Relaxed point defects in ZnInGaO4 (R3m)

Each is one defect in a periodic cell, named by the atoms that it adds and removes. Nearby atoms may have rearranged, and its site needn't be the most stable one. Unless it was free, the lattice is the bulk crystal's, which may come from another functional.

Li in place of one Zn atom (Ga9In9LiO36Zn8, charge +1), loosely relaxed in r2SCAN:
63
Lattice="-4.9657 -8.6009 0 4.9657 -8.6009 0 -1.6552 -4.7783 8.5881" pbc="T T T"
Zn -0.022 -11.496 0.045
Zn 1.656 -8.618 0.079
Zn -1.669 -2.938 0.056
Li 0.018 -0.301 0.285
O -1.672 -12.506 0.547
O 1.622 -6.668 0.544
O 1.626 -12.523 0.554
O -3.229 -9.667 0.613
O 3.245 -9.657 0.572
O -0.043 -9.569 0.57
O -1.64 -6.699 0.564
O 0.024 -3.86 0.583
O -1.514 -14.445 2.336
O 0.011 -17.143 2.372
O 1.547 -14.441 2.367
Ga -1.637 -12.485 2.503
Ga 1.634 -12.486 2.526
O 0.007 -11.487 2.526
Ga -3.291 -9.567 2.514
Ga 3.305 -9.561 2.478
Ga -0.014 -9.547 2.515
O 1.645 -8.591 2.5
Ga -1.669 -6.666 2.531
Ga 1.688 -6.693 2.485
Ga 0.005 -3.845 2.531
O -3.296 -11.513 2.632
O 3.292 -11.51 2.57
O -1.654 -8.545 2.614
O 0.005 -5.76 2.608
Ga 0.008 -15.365 2.862
O -1.595 -18.053 4.423
O -3.189 -15.244 4.438
O -1.624 -12.505 4.462
O 1.678 -12.503 4.509
O -5.013 -12.429 4.516
O -3.35 -9.485 4.46
O 0 -9.525 4.452
O -1.714 -6.507 4.574
O 0.033 -15.256 4.68
In 3.306 -11.338 5.444
In -3.301 -11.438 5.467
In -0.008 -11.441 5.497
In -1.66 -8.552 5.499
In 1.666 -8.553 5.493
In 0.1 -5.726 5.451
In 0.023 -17.177 5.681
In -1.648 -14.301 5.708
In 1.655 -14.258 5.8
O -1.668 -10.482 6.545
O 1.624 -10.432 6.51
O -3.344 -13.333 6.608
O -4.931 -10.481 6.57
O 0 -7.569 6.555
O -1.68 -16.24 6.662
O -0.01 -13.288 6.694
O -3.251 -7.609 6.677
O 3.265 -12.837 7.039
O -1.724 -20.509 8.3
Zn -4.967 -10.624 8.52
Zn 1.616 -10.581 8.47
Zn -1.676 -10.523 8.507
Zn 0.013 -7.677 8.539
Zn -3.366 -13.393 8.582

Li in place of one Zn atom (Ga9In9LiO36Zn8, charge +3, atomic moments summing to 1.8 μB), loosely relaxed in r2SCAN:
63
Lattice="-4.9657 -8.6009 0 4.9657 -8.6009 0 -1.6552 -4.7783 8.5881" pbc="T T T"
Zn -0.023 -11.471 0.037
Zn -1.657 -2.893 0.021
Zn 1.65 -8.622 0.052
Li -4.958 -8.902 0.399
O 1.644 -12.451 0.546
O -0.042 -9.556 0.548
O 1.621 -6.683 0.525
O -1.69 -12.415 0.551
O -3.213 -9.651 0.623
O 3.235 -9.645 0.577
O -1.627 -6.714 0.551
O 0.007 -3.841 0.555
O -1.515 -14.426 2.255
O 1.558 -14.424 2.348
O 0.015 -17.169 2.375
Ga -1.638 -12.464 2.534
Ga 1.641 -12.466 2.538
O 0.017 -11.486 2.505
Ga -0.005 -9.554 2.545
Ga 3.294 -9.568 2.509
O 1.644 -8.603 2.455
Ga -1.662 -6.69 2.526
Ga 1.692 -6.708 2.479
Ga -0.003 -3.845 2.536
O -3.314 -11.526 2.623
O 3.299 -11.512 2.557
Ga -3.278 -9.584 2.555
O -1.641 -8.567 2.594
O 0.01 -5.757 2.591
Ga -0.003 -15.363 2.785
O -1.619 -18.071 4.43
O -3.164 -15.284 4.411
O -1.619 -12.514 4.473
O 1.698 -12.507 4.53
O -5.038 -12.447 4.547
O 0.019 -9.553 4.478
O -3.343 -9.52 4.48
O -1.714 -6.558 4.54
O -0.027 -15.307 4.609
In 3.301 -11.333 5.429
In 0.123 -5.785 5.352
In -3.304 -11.465 5.491
In -0.004 -11.461 5.537
In -1.655 -8.592 5.517
In 1.672 -8.577 5.529
In 1.582 -14.354 5.613
In 0.004 -17.206 5.654
In -1.654 -14.321 5.699
O -3.367 -13.37 6.604
O -4.948 -10.502 6.599
O -1.668 -10.512 6.572
O 1.643 -10.463 6.572
O -3.27 -7.617 6.648
O -0.007 -7.575 6.552
O -1.675 -16.25 6.666
O 0.033 -13.341 6.674
O 3.281 -12.665 7.298
O -1.702 -20.452 8.375
Zn -4.824 -10.47 8.519
Zn -1.669 -10.517 8.52
Zn 1.519 -10.441 8.509
Zn -0.016 -7.639 8.531
Zn -3.365 -13.398 8.567

Li in place of one Zn atom (Ga9In9LiO36Zn8, charge +2, atomic moments summing to 0.9 μB), loosely relaxed in r2SCAN:
63
Lattice="-4.9657 -8.6009 0 4.9657 -8.6009 0 -1.6552 -4.7783 8.5881" pbc="T T T"
Zn -0.014 -11.463 0.032
Zn -1.641 -2.891 0.026
Zn 1.662 -8.638 0.053
Li -4.949 -8.893 0.402
O 1.635 -6.682 0.526
O 1.647 -12.463 0.553
O -1.675 -12.436 0.555
O -3.239 -9.646 0.63
O -0.036 -9.557 0.567
O 3.26 -9.638 0.585
O -1.642 -6.706 0.554
O 0.017 -3.859 0.564
O -1.524 -14.424 2.302
O 0.01 -17.149 2.397
O 1.555 -14.423 2.382
Ga -1.638 -12.467 2.523
Ga 1.643 -12.467 2.524
O 0.017 -11.491 2.532
Ga -3.286 -9.578 2.533
Ga -0.01 -9.55 2.523
Ga 3.295 -9.564 2.486
O 1.642 -8.596 2.49
Ga -1.667 -6.686 2.517
Ga 1.694 -6.707 2.474
Ga 0 -3.852 2.518
O -3.311 -11.529 2.629
O 3.301 -11.515 2.577
O -1.649 -8.557 2.608
O 0.008 -5.766 2.589
Ga -0.007 -15.354 2.801
O -1.617 -18.074 4.425
O -3.174 -15.274 4.418
O -5.032 -12.456 4.542
O -1.623 -12.515 4.473
O 1.695 -12.512 4.526
O 0.006 -9.552 4.467
O -3.345 -9.523 4.472
O -1.71 -6.547 4.55
O -0.026 -15.298 4.625
In 3.3 -11.347 5.411
In 0.117 -5.784 5.376
In -3.303 -11.469 5.483
In -0.008 -11.462 5.52
In -1.656 -8.588 5.514
In 1.662 -8.57 5.508
In 0.009 -17.202 5.649
In 1.592 -14.349 5.629
In -1.66 -14.317 5.707
O 1.639 -10.459 6.543
O -3.369 -13.368 6.603
O -4.951 -10.501 6.583
O -1.671 -10.513 6.565
O -3.267 -7.623 6.644
O -0.006 -7.581 6.554
O -1.677 -16.256 6.655
O 0.032 -13.34 6.666
O 3.279 -12.666 7.269
O -1.696 -20.445 8.357
Zn -4.83 -10.472 8.51
Zn -1.668 -10.522 8.523
Zn 1.515 -10.44 8.481
Zn -0.011 -7.639 8.541
Zn -3.362 -13.411 8.577

Li in place of one Zn atom (Ga25In25LiO100Zn24, charge -1), relaxed in r2SCAN:
175
Lattice="-8.2762 -4.7783 8.5881 0 9.5565 8.5881 -8.2762 4.7783 -8.5881" pbc="T T T"
Ga -9.922 3.826 -6.11
Ga -6.627 3.826 -6.11
Ga -8.275 6.679 -6.11
O -8.274 4.777 -6.039
O -9.946 3.815 -4.129
O -6.608 3.815 -4.128
O -8.277 6.705 -4.128
In -9.933 1.912 -3.055
In -6.621 1.912 -3.055
In -11.587 4.777 -3.055
In -8.277 4.778 -3.096
In -4.967 4.778 -3.055
In -9.931 7.646 -3.054
In -6.623 7.646 -3.054
In -13.243 1.911 -3.04
In -3.311 1.911 -3.04
In -8.276 10.513 -3.04
O -11.584 2.869 -1.985
O -8.277 2.873 -1.996
O -4.97 2.869 -1.985
O -9.927 5.731 -1.996
O -6.627 5.731 -1.996
O -8.277 8.597 -1.985
Zn -11.589 2.866 -0.018
Zn -8.276 2.87 -0.028
Zn -4.962 2.865 -0.018
Zn -9.93 5.733 -0.028
Zn -6.623 5.732 -0.028
Zn -8.277 8.603 -0.017
O -13.232 1.918 0.552
O -9.927 1.914 0.55
O -6.624 1.914 0.551
O -3.319 1.916 0.552
O -11.583 4.781 0.551
O -8.277 4.778 0.55
O -4.97 4.779 0.551
O -9.932 7.641 0.551
O -6.622 7.64 0.55
O -8.277 10.501 0.552
Ga -11.589 -0.951 2.519
Ga -8.275 -0.962 2.53
Ga -4.96 -0.952 2.519
O -13.232 0.011 2.522
O -9.926 0.001 2.506
O -6.623 0 2.507
O -3.318 0.01 2.524
Ga -13.235 1.914 2.517
Ga -9.928 1.911 2.521
Ga -6.622 1.91 2.521
Ga -3.314 1.913 2.517
O -14.883 2.868 2.522
O -11.576 2.872 2.507
O -8.274 2.869 2.505
O -4.973 2.871 2.508
O -1.667 2.867 2.522
Ga -14.894 4.771 2.519
Ga -11.585 4.78 2.521
Ga -8.275 4.777 2.52
Ga -4.965 4.779 2.521
Ga -1.655 4.771 2.519
O -13.238 5.736 2.507
O -9.928 5.732 2.505
O -6.622 5.731 2.505
O -3.312 5.735 2.507
Ga -13.246 7.647 2.53
Ga -9.932 7.642 2.521
Ga -6.619 7.642 2.521
Ga -3.305 7.646 2.53
O -11.587 8.596 2.507
O -8.275 8.589 2.507
O -4.964 8.596 2.506
Ga -11.579 10.512 2.519
Ga -8.276 10.505 2.517
Ga -4.971 10.512 2.519
O -9.925 11.454 2.523
O -6.625 11.454 2.521
O -11.583 -0.956 4.472
O -8.277 -0.969 4.482
O -4.971 -0.956 4.473
O -13.234 1.917 4.475
O -9.929 1.912 4.475
O -6.624 1.911 4.475
O -3.32 1.917 4.475
O -14.896 4.782 4.472
O -11.586 4.781 4.475
O -8.277 4.778 4.476
O -4.967 4.781 4.475
O -1.657 4.782 4.473
O -9.934 7.643 4.475
O -6.62 7.643 4.475
O -13.254 7.652 4.482
O -3.3 7.652 4.482
O -11.59 10.509 4.472
O -8.277 10.501 4.475
O -4.964 10.509 4.472
In -9.931 -0.005 5.549
In -6.623 -0.005 5.549
In -11.587 2.868 5.549
In -4.967 2.868 5.55
In -13.247 5.737 5.549
In -3.307 5.738 5.549
In -11.592 8.603 5.548
In -8.277 8.6 5.549
In -4.962 8.602 5.549
In -8.277 -2.89 5.588
In -8.277 2.865 5.55
In -9.934 5.735 5.55
In -6.62 5.735 5.55
In -14.917 8.612 5.593
In -1.636 8.613 5.589
O -9.942 -1.905 6.611
O -6.612 -1.905 6.612
O -11.588 0.956 6.607
O -8.277 0.956 6.612
O -4.965 0.956 6.607
O -13.243 3.822 6.607
O -9.931 3.824 6.613
O -6.624 3.824 6.614
O -3.311 3.822 6.607
O -14.897 6.677 6.612
O -11.588 6.69 6.612
O -8.277 6.688 6.613
O -4.967 6.69 6.612
O -1.656 6.678 6.612
O -13.232 9.562 6.612
O -9.931 9.557 6.607
O -6.623 9.557 6.607
O -3.322 9.562 6.611
Li -8.275 -4.771 8.589
Zn -9.906 -1.943 8.587
Zn -6.646 -1.941 8.586
Zn -8.276 0.942 8.583
Zn -11.584 0.951 8.575
Zn -4.968 0.952 8.575
Zn -13.244 3.824 8.575
Zn -9.931 3.822 8.584
Zn -6.622 3.822 8.584
Zn -3.309 3.825 8.576
Zn -14.911 6.724 8.588
Zn -11.599 6.696 8.583
Zn -8.276 6.689 8.584
Zn -4.954 6.696 8.583
Zn -1.642 6.725 8.587
Zn -3.272 9.55 8.586
Zn -13.278 9.551 8.588
Zn -9.934 9.557 8.575
Zn -6.616 9.557 8.575
O -8.275 -2.853 9.148
O -9.937 -0.004 9.14
O -6.615 -0.004 9.14
O -11.588 2.865 9.143
O -8.276 2.861 9.141
O -4.965 2.866 9.143
O -13.248 5.729 9.139
O -9.936 5.736 9.141
O -6.616 5.737 9.141
O -3.305 5.73 9.14
O -14.881 8.592 9.148
O -11.585 8.608 9.139
O -8.275 8.602 9.143
O -4.966 8.607 9.14
O -1.671 8.591 9.149
O -8.274 0.949 11.089
Ga -8.274 2.862 11.116
O -9.927 3.823 11.083
O -6.622 3.823 11.08
Ga -9.934 5.735 11.116
Ga -6.616 5.734 11.116
O -11.591 6.692 11.087
O -8.275 6.685 11.083
O -4.959 6.691 11.089
O -8.276 2.857 13.061
O -9.941 5.739 13.06
O -6.613 5.738 13.061
O -8.277 4.779 15.2

Hg in place of one Ga atom (Ga8HgIn9O36Zn9, charge -1), loosely relaxed in r2SCAN:
63
Lattice="-4.9657 -8.6009 0 4.9657 -8.6009 0 -1.6552 -4.7783 8.5881" pbc="T T T"
Zn -0.055 -11.438 0.02
Zn -4.961 -8.605 0.004
Zn -3.318 -5.792 0.012
Zn -1.608 -2.832 0.014
O 1.653 -12.423 0.193
O -0.046 -15.301 0.537
O -1.698 -12.462 0.532
O 0.007 -9.503 0.53
O 3.293 -9.51 0.534
O -1.617 -6.704 0.528
O 0.031 -3.856 0.526
O -3.303 -9.566 0.568
O 1.649 -6.69 0.555
O -0.261 -11.319 2.433
O 0.01 -17.209 2.496
Ga -0.033 -15.34 2.543
O 1.654 -14.663 2.471
O -1.66 -14.348 2.521
Ga -1.701 -12.438 2.518
Hg 1.674 -12.436 2.453
O -3.306 -11.462 2.527
O 3.593 -11.305 2.451
Ga -3.314 -9.557 2.545
Ga -0.012 -9.512 2.518
Ga 3.334 -9.505 2.542
O -1.661 -8.611 2.525
O 1.661 -8.594 2.523
Ga -1.618 -6.732 2.522
Ga 1.655 -6.692 2.523
O 0.011 -5.743 2.502
Ga 0.054 -3.837 2.521
O -1.649 -18.131 4.513
O -3.318 -15.288 4.471
O -0.024 -15.315 4.516
O -4.958 -12.455 4.484
O -1.664 -12.445 4.484
O -3.328 -9.547 4.494
O 0.013 -9.541 4.484
O -1.623 -6.687 4.487
O 1.66 -12.426 4.659
In -3.314 -11.473 5.53
In -1.652 -8.599 5.533
In -1.666 -14.338 5.554
In 1.659 -14.346 5.564
In -0.011 -11.462 5.557
In 3.321 -11.467 5.569
In 1.652 -8.594 5.553
In 0.002 -5.737 5.561
In -0.007 -17.202 5.655
O -1.703 -16.22 6.622
O -3.317 -13.377 6.61
O -0.027 -13.382 6.61
O -4.96 -10.557 6.609
O -1.663 -10.511 6.588
O 1.644 -10.489 6.614
O -3.271 -7.629 6.609
O -0.004 -7.643 6.61
O -1.63 -4.795 6.637
Zn -3.317 -13.383 8.57
Zn 0 -13.366 8.557
Zn -1.65 -10.52 8.551
Zn 1.643 -10.525 8.562
Zn -0.001 -7.646 8.569

Hg in place of one Ga atom (Ga8HgIn9O36Zn9, charge +1), loosely relaxed in r2SCAN:
63
Lattice="-4.9657 -8.6009 0 4.9657 -8.6009 0 -1.6552 -4.7783 8.5881" pbc="T T T"
Zn -0.06 -11.432 0.014
Zn -3.287 -5.815 0.036
Zn -1.575 -2.846 0.031
O -0.038 -15.322 0.523
O -1.705 -12.46 0.52
O 1.664 -12.429 0.454
O 0.006 -9.495 0.522
O 3.317 -9.511 0.525
O -1.585 -6.73 0.536
O 0.065 -3.864 0.537
O -3.285 -9.573 0.557
O 1.66 -6.692 0.552
O 1.662 -14.573 2.312
O -0.191 -11.361 2.282
O 3.522 -11.355 2.327
O 0.02 -17.213 2.501
Ga -0.031 -15.339 2.532
O -1.647 -14.347 2.504
Ga -1.702 -12.446 2.518
O -3.297 -11.465 2.545
Ga -3.298 -9.565 2.528
Ga -0.004 -9.507 2.516
Ga 3.337 -9.506 2.532
O -1.653 -8.615 2.548
O 1.669 -8.603 2.505
Ga -1.603 -6.739 2.52
Ga 1.669 -6.698 2.517
O 0.021 -5.746 2.532
Ga 0.069 -3.843 2.52
Hg 1.662 -12.427 2.561
O -1.643 -18.184 4.49
O -3.286 -15.305 4.468
O 0.03 -15.286 4.488
O -4.991 -12.411 4.474
O -1.604 -12.425 4.465
O -3.321 -9.552 4.484
O 0.029 -9.601 4.464
O -1.681 -6.671 4.472
O 1.672 -12.428 4.6
In -1.646 -14.337 5.539
In -3.303 -11.47 5.518
In -1.648 -8.607 5.513
In 1.664 -8.608 5.539
In 0.007 -5.737 5.511
In 0.007 -17.207 5.577
In 1.666 -14.379 5.647
In -0.024 -11.452 5.629
In 3.359 -11.452 5.646
O -1.652 -16.245 6.635
O -3.311 -13.377 6.57
O 0.005 -13.382 6.62
O -1.674 -10.5 6.598
O 1.663 -10.515 6.623
O -0.002 -7.645 6.568
O -1.635 -4.788 6.62
O -4.933 -10.509 6.662
O -3.295 -7.676 6.654
Zn -3.315 -13.388 8.529
Zn 0.003 -7.639 8.528
Zn -6.591 -13.398 8.585
Zn 0.009 -13.373 8.584
Zn -1.64 -10.521 8.558
Zn 1.654 -10.524 8.586

Hg in place of one Ga atom (Ga8HgIn9O36Zn9, atomic moments summing to 0.9 μB), loosely relaxed in r2SCAN:
63
Lattice="-4.9657 -8.6009 0 4.9657 -8.6009 0 -1.6552 -4.7783 8.5881" pbc="T T T"
Zn -0.056 -11.435 0.017
Zn -4.944 -8.615 0.003
Zn -3.293 -5.811 0.033
Zn -1.581 -2.844 0.031
O 1.662 -12.428 0.375
O -0.043 -15.315 0.523
O -1.702 -12.46 0.523
O 0.007 -9.498 0.524
O 3.309 -9.51 0.523
O -1.585 -6.724 0.53
O 0.062 -3.867 0.531
O -3.286 -9.572 0.558
O 1.654 -6.69 0.556
O -0.211 -11.347 2.341
O 1.664 -14.604 2.352
O 3.549 -11.34 2.359
O 0.02 -17.213 2.499
Ga -0.025 -15.337 2.528
O -1.648 -14.347 2.513
Ga -1.696 -12.442 2.512
Hg 1.67 -12.432 2.544
O -3.298 -11.465 2.545
Ga -3.299 -9.564 2.527
Ga -0.005 -9.512 2.512
Ga 3.338 -9.511 2.529
O -1.652 -8.613 2.547
O 1.67 -8.601 2.513
Ga -1.608 -6.736 2.517
Ga 1.666 -6.696 2.515
O 0.019 -5.745 2.536
Ga 0.064 -3.841 2.517
O -1.642 -18.173 4.492
O -3.29 -15.302 4.467
O 0.022 -15.294 4.491
O -4.98 -12.423 4.477
O -1.621 -12.435 4.469
O -3.319 -9.552 4.482
O 0.028 -9.581 4.469
O -1.664 -6.676 4.476
O 1.676 -12.433 4.647
In -1.645 -14.342 5.54
In -3.303 -11.473 5.517
In -1.647 -8.605 5.514
In 1.667 -8.606 5.541
In 0.008 -5.738 5.516
In 0.007 -17.207 5.588
In 1.668 -14.371 5.632
In -0.014 -11.459 5.601
In 3.35 -11.459 5.632
O -1.66 -16.242 6.623
O -3.309 -13.38 6.577
O -0.007 -13.384 6.617
O -4.933 -10.522 6.641
O -1.664 -10.506 6.587
O 1.657 -10.503 6.618
O -3.285 -7.668 6.638
O 0.002 -7.644 6.576
O -1.622 -4.797 6.63
Zn -3.309 -13.386 8.536
Zn -1.64 -10.522 8.546
Zn 0.005 -7.645 8.536
Zn 0.007 -13.368 8.575
Zn 1.648 -10.525 8.576

Ca in place of one In atom (CaGa9In8O36Zn9, charge -1), loosely relaxed in r2SCAN:
63
Lattice="-4.9657 -8.6009 0 4.9657 -8.6009 0 -1.6552 -4.7783 8.5881" pbc="T T T"
Zn -1.651 -14.338 0.001
Zn 1.66 -8.604 0
O 1.651 -12.421 0.538
O -1.642 -6.697 0.546
O 1.655 -6.691 0.546
O 0.013 -3.831 0.546
O -0.007 -15.304 0.58
O -1.653 -12.425 0.557
O -3.312 -9.556 0.565
O 0.002 -9.558 0.556
O 3.319 -9.544 0.58
Ga 0.003 -15.278 2.548
O -1.668 -14.33 2.481
O 1.675 -14.331 2.471
Ga -1.655 -12.425 2.525
Ga 1.659 -12.425 2.514
O -3.31 -11.481 2.478
O 0.003 -11.469 2.509
O 3.318 -11.485 2.47
Ga -3.297 -9.563 2.545
Ga 0.002 -9.554 2.524
Ga 3.302 -9.563 2.548
O -1.642 -8.593 2.478
O 1.646 -8.591 2.482
Ga -1.647 -6.689 2.513
Ga 1.654 -6.687 2.514
O 0.004 -5.736 2.483
Ga 0.004 -3.83 2.512
O 0.006 -17.204 2.561
O 0.004 -15.155 4.447
O -3.193 -9.625 4.448
O 3.196 -9.627 4.447
O -3.323 -15.283 4.455
O -4.965 -12.437 4.453
O -1.657 -12.425 4.472
O 1.663 -12.427 4.467
O 0.001 -9.553 4.471
O -1.644 -6.683 4.455
Ca 0.002 -17.203 5.547
In -1.657 -14.336 5.55
In 0.005 -11.468 5.54
In 1.656 -8.6 5.55
In -0.001 -5.732 5.546
In 1.657 -14.336 5.555
In -3.316 -11.467 5.555
In 3.314 -11.468 5.556
In -1.658 -8.598 5.555
O -1.771 -16.178 6.633
O -3.315 -13.38 6.608
O -0.001 -13.361 6.625
O -4.968 -10.646 6.649
O -1.64 -10.521 6.614
O 1.642 -10.519 6.626
O -3.195 -7.576 6.648
O -0.001 -7.639 6.607
O -1.654 -4.778 6.614
Zn -1.664 -16.243 8.56
Zn -3.309 -13.385 8.575
Zn -4.969 -10.53 8.58
Zn -1.651 -10.515 8.572
Zn -3.297 -7.634 8.58
Zn 0.005 -7.644 8.574
Zn -1.652 -4.78 8.584

Ca in place of one In atom (CaGa9In8O36Zn9, charge +1), loosely relaxed in r2SCAN:
63
Lattice="-4.9657 -8.6009 0 4.9657 -8.6009 0 -1.6552 -4.7783 8.5881" pbc="T T T"
Zn 1.65 -8.604 0.019
Zn 0.059 -11.532 0.122
Zn 1.628 -14.267 0.154
O -1.663 -12.44 0.523
O -0.016 -9.611 0.482
O -3.317 -9.542 0.537
O -1.663 -6.64 0.515
O -0.023 -15.311 0.576
O 1.755 -12.368 0.641
O 3.344 -9.54 0.568
O 1.614 -6.685 0.557
O 0.024 -3.833 0.554
O -1.624 -8.564 2.412
O 1.621 -8.592 2.442
Ga -0.007 -15.264 2.518
O -1.687 -14.334 2.489
O 1.672 -14.334 2.467
Ga -1.646 -12.427 2.458
O -3.299 -11.48 2.492
O 0.014 -11.471 2.465
Ga -3.269 -9.558 2.484
Ga -0.009 -9.563 2.506
Ga 3.297 -9.567 2.508
Ga -1.638 -6.667 2.528
Ga 1.654 -6.699 2.52
Ga 0.019 -3.804 2.516
O 0.024 -17.196 2.65
Ga 1.695 -12.411 2.568
O 3.36 -11.481 2.559
O 0.029 -5.707 2.623
O -0.011 -15.072 4.438
O -1.599 -12.402 4.398
O -3.106 -9.653 4.408
O 3.14 -9.614 4.401
O 1.63 -12.447 4.483
O -0.032 -9.566 4.453
O -1.638 -6.671 4.477
O -3.209 -15.343 4.554
O -4.941 -12.304 4.566
Ca 0.087 -17.161 5.172
In -1.624 -14.226 5.441
In -3.194 -11.483 5.408
In -0.02 -11.477 5.536
In 3.223 -11.432 5.512
In 1.618 -8.689 5.537
In 0.015 -5.716 5.528
In 1.672 -14.323 5.598
In -1.632 -8.577 5.573
O -0.042 -13.398 6.634
O -3.271 -13.346 6.571
O 1.537 -10.579 6.619
O -1.699 -10.526 6.595
O -3.23 -7.6 6.602
O 0.064 -7.628 6.601
O -1.615 -4.709 6.593
O -0.696 -18.501 6.879
O -1.463 -17.18 6.876
Zn -1.65 -10.497 8.547
Zn -3.265 -7.632 8.538
Zn -1.648 -4.767 8.549
Zn -3.297 -13.352 8.573
Zn 1.629 -10.538 8.571
Zn 0.004 -7.64 8.568

Fe in place of one Ga atom (FeGa8In9O36Zn9, charge -1, atomic moments summing to 4 μB), relaxed in r2SCAN:
63
Lattice="-4.9657 -8.6009 0 4.9657 -8.6009 0 -1.6552 -4.7783 8.5881" pbc="T T T"
Zn 0.003 -11.475 0.01
Zn -1.653 -2.866 0.001
O -0.017 -15.302 0.537
O -1.663 -12.435 0.542
O 1.661 -12.439 0.484
O 0.003 -9.551 0.541
O 3.306 -9.546 0.538
O -1.647 -6.701 0.537
O 0.009 -3.832 0.538
O -3.31 -9.562 0.551
O 1.649 -6.691 0.551
O 0.004 -17.206 2.505
Ga -0.004 -15.306 2.522
O 1.645 -14.427 2.499
O -1.657 -14.338 2.503
Ga -1.652 -12.419 2.519
Fe 1.671 -12.438 2.51
O -3.305 -11.468 2.504
O -0.054 -11.437 2.502
O 3.381 -11.416 2.503
Ga -3.311 -9.558 2.523
Ga -0.002 -9.563 2.518
Ga 3.32 -9.549 2.524
O -1.653 -8.608 2.503
O 1.656 -8.6 2.504
Ga -1.664 -6.703 2.516
Ga 1.65 -6.688 2.519
O -0.008 -5.731 2.5
Ga 0.005 -3.811 2.517
O -1.656 -18.139 4.489
O -3.314 -15.289 4.47
O -0.015 -15.298 4.488
O -4.956 -12.431 4.475
O -1.662 -12.433 4.479
O 1.665 -12.425 4.515
O -3.313 -9.555 4.478
O 0.004 -9.543 4.479
O -1.645 -6.695 4.475
In 1.655 -14.331 5.543
In -3.312 -11.471 5.548
In 0.006 -11.469 5.535
In 3.309 -11.468 5.545
In -0.002 -5.731 5.547
In -0.004 -17.199 5.575
In -1.659 -14.336 5.559
In -1.655 -8.598 5.551
In 1.655 -8.597 5.559
O -1.668 -16.237 6.622
O -3.317 -13.38 6.61
O -0.009 -13.375 6.608
O -4.968 -10.523 6.606
O -1.654 -10.512 6.6
O 1.648 -10.503 6.611
O -3.304 -7.637 6.609
O -0.002 -7.638 6.609
O -1.646 -4.784 6.611
Zn -3.31 -13.39 8.577
Zn 0 -13.381 8.573
Zn -4.972 -10.531 8.584
Zn -1.657 -10.517 8.569
Zn 1.651 -10.519 8.575
Zn 0.003 -7.649 8.577
Zn -1.655 -4.787 8.574

Fe in place of one Ga atom (FeGa8In9O36Zn9, charge +1, atomic moments summing to 3.8 μB), relaxed in r2SCAN:
63
Lattice="-4.9657 -8.6009 0 4.9657 -8.6009 0 -1.6552 -4.7783 8.5881" pbc="T T T"
O -3.313 -9.559 0.547
O 1.654 -6.693 0.547
O 0.01 -15.289 0.556
O -1.645 -12.428 0.552
O 0.006 -9.57 0.553
O 3.311 -9.571 0.557
O -1.665 -6.687 0.566
O -0.012 -3.82 0.566
O 1.658 -12.427 0.651
O 0 -17.203 2.504
Ga -0.012 -15.294 2.52
O -1.658 -14.341 2.5
O 1.656 -14.305 2.51
Ga -1.663 -12.438 2.521
Fe 1.655 -12.425 2.534
O -3.308 -11.473 2.501
O 0.025 -11.486 2.496
O 3.284 -11.486 2.512
Ga -3.308 -9.56 2.516
Ga 0.007 -9.546 2.52
Ga 3.307 -9.547 2.519
O -1.651 -8.604 2.5
O 1.658 -8.599 2.5
Ga -1.641 -6.694 2.526
Ga 1.656 -6.692 2.521
O 0.006 -5.738 2.513
Ga 0.009 -3.835 2.527
O 1.653 -12.422 4.387
O -1.659 -18.173 4.466
O -3.306 -15.294 4.478
O 0.011 -15.281 4.466
O -4.977 -12.414 4.474
O -1.642 -12.417 4.467
O -3.307 -9.56 4.469
O 0 -9.575 4.466
O -1.671 -6.686 4.473
In 0.001 -17.204 5.517
In -1.657 -14.333 5.543
In -3.311 -11.465 5.546
In -1.658 -8.603 5.544
In 1.651 -8.602 5.543
In 0 -5.736 5.546
In 1.653 -14.359 5.56
In -0.025 -11.456 5.565
In 3.33 -11.455 5.56
O -1.641 -16.255 6.608
O -3.312 -13.373 6.605
O 0.019 -13.369 6.591
O -4.963 -10.489 6.621
O -1.67 -10.504 6.618
O 1.655 -10.536 6.591
O -3.329 -7.661 6.619
O -0.007 -7.649 6.605
O -1.682 -4.763 6.59
Zn -1.674 -16.24 8.564
Zn -3.311 -13.382 8.578
Zn 0.004 -13.379 8.574
Zn -4.963 -10.537 8.572
Zn -1.657 -10.515 8.587
Zn 1.653 -10.521 8.574
Zn -3.29 -7.64 8.569
Zn -0.001 -7.65 8.578
Zn -1.653 -4.783 8.574

Fe in place of one Ga atom (FeGa8In9O36Zn9, charge -3, atomic moments summing to 3.8 μB), loosely relaxed in r2SCAN:
63
Lattice="-4.9657 -8.6009 0 4.9657 -8.6009 0 -1.6552 -4.7783 8.5881" pbc="T T T"
Zn 0.004 -11.473 0.009
Zn -3.309 -5.738 0.019
Zn -1.657 -2.874 0.021
O 1.654 -12.429 0.415
O -0.013 -15.306 0.537
O -1.666 -12.435 0.542
O -3.306 -9.563 0.549
O 0.002 -9.546 0.542
O 3.313 -9.545 0.537
O -1.631 -6.706 0.53
O 1.662 -6.696 0.545
O 0.022 -3.84 0.531
O 0.003 -17.206 2.49
Ga 0.015 -15.298 2.522
O 1.666 -14.415 2.469
O -1.649 -14.341 2.501
Ga -1.672 -12.429 2.521
Fe 1.586 -12.391 2.519
O -3.314 -11.464 2.498
O -0.097 -11.412 2.493
O 3.381 -11.439 2.471
Ga -3.315 -9.556 2.528
Ga 3.322 -9.569 2.522
Ga -0.005 -9.54 2.521
O -1.662 -8.603 2.498
O 1.662 -8.605 2.5
Ga -1.655 -6.694 2.516
Ga 1.66 -6.693 2.517
O 0.004 -5.738 2.491
Ga 0 -3.822 2.516
O -1.646 -18.142 4.484
O -3.312 -15.29 4.468
O -0.008 -15.307 4.484
O -4.952 -12.435 4.473
O -1.67 -12.431 4.478
O -3.316 -9.555 4.482
O -0.001 -9.541 4.478
O -1.64 -6.697 4.475
O 1.654 -12.425 4.558
In 1.655 -14.329 5.543
In 0.005 -11.471 5.547
In 3.304 -11.472 5.539
In 0 -17.203 5.605
In -1.656 -14.336 5.552
In -3.314 -11.469 5.561
In -1.657 -8.599 5.561
In 1.655 -8.601 5.553
In 0 -5.735 5.551
O -1.678 -16.233 6.616
O -3.313 -13.385 6.612
O -0.019 -13.384 6.621
O -4.971 -10.537 6.617
O -1.65 -10.516 6.607
O 1.65 -10.495 6.621
O -3.293 -7.63 6.618
O 0.003 -7.641 6.613
O -1.639 -4.789 6.618
Zn -3.31 -13.388 8.575
Zn 0.004 -13.386 8.578
Zn -1.647 -10.52 8.572
Zn 1.661 -10.517 8.577
Zn 0.004 -7.647 8.575
Zn -1.652 -4.785 8.576
